Relaxed surfaces of CoPd8 (I4/mmm)

Miller indices refer to the conventional cell with roughly a = 8.3 Å, c = 3.9 Å. A slab's termination, or an adsorbate's site, needn't be the most stable one. Unless it was free, the lattice is the bulk crystal's, which may come from another functional.

A (301) slab (4 Co and 32 Pd atoms, net moment 19 μB), relaxed in RPBE:
36
Lattice="8.3957 0 0 4.1978 7.235 0 0 0 21.1732" pbc="T T F"
Pd 7.018 5.693 7.139
Pd 9.773 5.693 7.139
Pd 1.441 0.826 7.17
Pd 6.955 0.826 7.17
Pd 2.84 3.219 7.182
Pd 5.555 3.219 7.182
Pd 8.396 3.244 7.162
Pd 4.198 5.626 7.215
Co 4.198 0.808 7.349
Pd 2.82 1.649 9.435
Pd 5.576 1.649 9.435
Co 4.198 4.029 9.427
Pd 6.961 4.036 9.446
Pd 9.83 4.036 9.446
Pd 8.396 6.45 9.434
Pd 8.396 1.602 9.484
Pd 5.566 6.432 9.486
Pd 11.225 6.432 9.486
Pd 2.763 0 11.727
Pd 5.632 0 11.727
Co 8.396 0.007 11.747
Pd 4.198 2.433 11.689
Pd 7.018 2.387 11.738
Pd 9.774 2.387 11.738
Pd 2.829 4.839 11.687
Pd 5.566 4.839 11.687
Pd 8.396 4.82 11.739
Co 8.396 3.227 13.824
Pd 1.357 0.816 13.991
Pd 4.198 0.792 14.011
Pd 7.038 0.816 13.991
Pd 2.757 3.209 14.004
Pd 5.639 3.209 14.004
Pd 4.198 5.644 13.958
Pd 7.018 5.578 14.034
Pd 9.773 5.578 14.034

A (301) slab with H added as an adsorbate (4 Co, 1 H and 32 Pd atoms, net moment 19.9 μB), relaxed in RPBE with the first 18 atoms held:
37
Lattice="4.1978 7.235 0 -4.1978 7.235 0 0 0 21.1732" pbc="T T F"
Pd 0 3.244 5.912
Pd -1.378 5.693 5.889
Pd 1.378 5.693 5.889
Pd -2.757 8.061 5.92
Pd 2.757 8.061 5.92
Pd -1.357 10.454 5.932
Pd 1.357 10.454 5.932
Pd 0 12.861 5.965
Co 0 8.043 6.099
Pd 0 1.602 8.234
Pd -1.434 4.036 8.196
Pd 1.434 4.036 8.196
Pd -2.829 6.432 8.236
Pd 2.829 6.432 8.236
Pd 0 6.45 8.184
Pd -1.378 8.884 8.185
Pd 1.378 8.884 8.185
Co 0 11.264 8.177
Pd 0 9.667 10.441
Pd -1.369 12.078 10.44
Pd 1.369 12.078 10.44
Co 0 0.008 10.493
Pd -1.379 2.387 10.484
Pd 1.379 2.387 10.484
Pd 0 4.822 10.497
Pd -1.434 7.235 10.481
Pd 1.434 7.235 10.481
Co 0 3.204 12.573
Pd -2.848 8.062 12.738
Pd 2.848 8.062 12.738
Pd -1.439 10.447 12.746
Pd 1.439 10.447 12.746
Pd 0 12.883 12.706
Pd -1.399 5.567 12.809
Pd 1.399 5.567 12.809
Pd 0 8.055 12.785
H 0 6.426 13.572

A (301) slab with H added as an adsorbate (4 Co, 1 H and 32 Pd atoms, net moment 20 μB), relaxed in RPBE with the first 18 atoms held:
37
Lattice="4.1978 7.235 0 -4.1978 7.235 0 0 0 21.1732" pbc="T T F"
Pd 0 3.244 5.912
Pd -1.378 5.693 5.889
Pd 1.378 5.693 5.889
Pd -2.757 8.061 5.92
Pd 2.757 8.061 5.92
Pd -1.357 10.454 5.932
Pd 1.357 10.454 5.932
Pd 0 12.861 5.965
Co 0 8.043 6.099
Pd 0 1.602 8.234
Pd -1.434 4.036 8.196
Pd 1.434 4.036 8.196
Pd -2.829 6.432 8.236
Pd 2.829 6.432 8.236
Pd 0 6.45 8.184
Pd -1.378 8.884 8.185
Pd 1.378 8.884 8.185
Co 0 11.264 8.177
Pd 0 9.666 10.445
Pd -1.368 12.077 10.438
Pd 1.368 12.077 10.438
Co 0 0.01 10.508
Pd -1.377 2.392 10.493
Pd 1.377 2.392 10.493
Pd 0 4.823 10.488
Pd -1.435 7.236 10.477
Pd 1.435 7.236 10.477
Co 0 3.234 12.581
Pd -2.846 8.056 12.732
Pd 2.846 8.056 12.732
Pd 0 12.894 12.704
Pd -1.375 5.573 12.78
Pd 1.375 5.573 12.78
Pd 0 7.999 12.799
Pd -1.44 10.46 12.789
Pd 1.44 10.46 12.789
H 0 9.626 13.54

A (301) slab (5 Co and 40 Pd atoms, net moment 24.6 μB), relaxed in r2SCAN:
45
Lattice="8.2475 0 0 4.1238 7.1238 0 0 0 23.2978" pbc="T T F"
Pd 6.891 5.583 7.142
Pd 9.604 5.583 7.142
Pd 1.409 0.799 7.176
Pd 6.838 0.799 7.176
Pd 2.783 3.16 7.181
Pd 5.465 3.16 7.181
Pd 8.248 3.185 7.172
Pd 4.124 5.534 7.201
Co 4.124 0.782 7.326
Pd 2.769 1.614 9.4
Pd 5.479 1.614 9.4
Co 4.124 3.963 9.358
Pd 6.84 3.963 9.416
Pd 9.655 3.963 9.416
Pd 5.472 6.325 9.434
Pd 8.248 6.338 9.4
Pd 11.023 6.325 9.434
Pd 8.248 1.574 9.454
Co 0 0 11.649
Pd 2.716 0 11.649
Pd 5.531 0 11.649
Pd 4.124 2.4 11.618
Pd 2.782 4.765 11.612
Pd 5.465 4.765 11.612
Pd 6.906 2.359 11.686
Pd 9.589 2.359 11.686
Pd 8.248 4.724 11.679
Pd 4.124 5.549 13.844
Pd 1.348 0.799 13.864
Pd 4.124 0.785 13.898
Pd 6.9 0.799 13.864
Pd 2.717 3.161 13.882
Pd 5.531 3.161 13.882
Co 8.248 3.161 13.94
Pd 6.892 5.51 13.898
Pd 9.603 5.51 13.898
Co 8.248 6.341 15.972
Pd 8.248 1.59 16.097
Pd 4.124 3.939 16.126
Pd 6.906 3.963 16.117
Pd 9.589 3.963 16.117
Pd 5.533 6.325 16.121
Pd 10.962 6.325 16.121
Pd 2.767 1.541 16.156
Pd 5.48 1.541 16.156

A (110) slab (2 Co and 16 Pd atoms, net moment 9.7 μB), relaxed in r2SCAN:
18
Lattice="3.8726 0 0 1.9363 5.8319 0 0 0 23.9557" pbc="T T F"
Pd 1.936 0 7.195
Pd 3.873 1.899 7.177
Pd 1.936 3.933 7.177
Co 0 0 9.031
Pd 1.936 1.925 9.071
Pd 3.873 3.907 9.071
Pd 1.936 0 10.95
Pd 3.873 1.913 10.988
Pd 1.936 3.919 10.988
Pd 0 0 13.006
Pd 1.936 1.913 12.967
Pd 3.873 3.919 12.967
Co 1.936 0 14.925
Pd 3.873 1.925 14.885
Pd 1.936 3.907 14.885
Pd 0 0 16.761
Pd 1.936 1.899 16.779
Pd 3.873 3.933 16.779

A (411) slab (6 Co and 48 Pd atoms, net moment 30 μB), relaxed in r2SCAN:
54
Lattice="8.2313 0 0 1.399 9.0034 0 0 0 24.3375" pbc="T T F"
Pd 1.353 2.189 7.234
Pd 4.15 2.232 7.272
Pd 6.866 2.193 7.258
Pd 4.111 8.959 7.736
Pd 6.918 8.978 7.759
Co 0.012 0.009 7.915
Pd 2.739 6.725 8.291
Pd 5.5 6.707 8.322
Pd 8.276 6.722 8.326
Pd 1.397 4.409 8.871
Pd 4.123 4.406 8.859
Pd 6.865 4.397 8.852
Co 5.494 2.079 9.476
Pd 8.212 2.102 9.54
Pd 2.779 2.138 9.55
Pd 2.777 8.782 10.109
Pd 5.535 8.81 10.116
Pd 8.257 8.802 10.104
Pd 1.401 6.448 10.718
Pd 4.129 6.445 10.704
Pd 6.894 6.471 10.737
Co 2.764 4.186 11.25
Pd 5.477 4.157 11.214
Pd 8.286 4.218 11.296
Pd 4.139 1.911 11.83
Pd 6.846 1.889 11.84
Pd 1.403 1.908 11.867
Pd 1.395 8.543 12.47
Pd 6.89 8.541 12.508
Pd 4.183 8.563 12.498
Pd 2.743 6.234 13.041
Pd 5.552 6.295 13.123
Co 8.265 6.266 13.088
Pd 1.397 4.003 13.62
Pd 4.135 3.981 13.6
Pd 6.9 4.007 13.634
Pd 2.772 1.65 14.234
Pd 5.494 1.641 14.222
Pd 8.253 1.67 14.229
Pd 2.817 8.35 14.797
Pd 8.251 8.314 14.787
Co 5.535 8.373 14.861
Pd 1.401 6.042 15.467
Pd 6.907 6.046 15.479
Pd 4.164 6.055 15.485
Pd 2.753 3.73 16.012
Pd 5.529 3.745 16.016
Pd 8.29 3.726 16.047
Co 1.387 1.44 16.422
Pd 4.111 1.474 16.579
Pd 6.919 1.493 16.601
Pd 6.88 8.22 17.066
Pd 1.445 8.263 17.104
Pd 4.164 8.258 17.08

A (211) slab (4 Co and 32 Pd atoms, net moment 20.2 μB), relaxed in r2SCAN:
36
Lattice="6.1449 0 0 -1.8304 8.0252 0 0 0 24.1134" pbc="T T F"
Pd 1.731 4.657 7.239
Pd 2.4 1.968 7.266
Pd 1.167 7.281 7.265
Pd -0.04 2.837 8.025
Pd 0.588 0.112 8.085
Co -0.564 5.488 8.187
Pd 4.344 0.979 8.93
Pd 3.74 3.695 8.874
Pd 3.148 6.339 8.876
Pd 1.241 4.503 9.844
Pd 1.835 1.811 9.866
Pd 0.607 7.183 9.85
Pd 5.52 2.644 10.742
Pd 4.907 5.374 10.699
Co 4.292 8.013 10.696
Pd 3.74 0.853 11.634
Pd 3.103 3.501 11.647
Pd 2.497 6.213 11.604
Pd 1.185 1.672 12.479
Pd 0.597 4.337 12.51
Pd -0.008 7.049 12.467
Co 4.947 2.537 13.417
Pd 4.332 5.176 13.414
Pd 3.719 7.906 13.371
Pd 3.09 0.714 14.248
Pd 2.487 3.367 14.263
Pd 1.853 6.047 14.269
Pd 0.58 1.545 15.183
Pd -0.054 4.211 15.237
Pd -0.646 6.854 15.24
Co 3.658 5.062 15.927
Pd 4.337 2.413 16.028
Pd 3.134 7.713 16.088
Pd 2.524 0.557 16.848
Pd 1.928 3.269 16.849
Pd 1.363 5.893 16.874
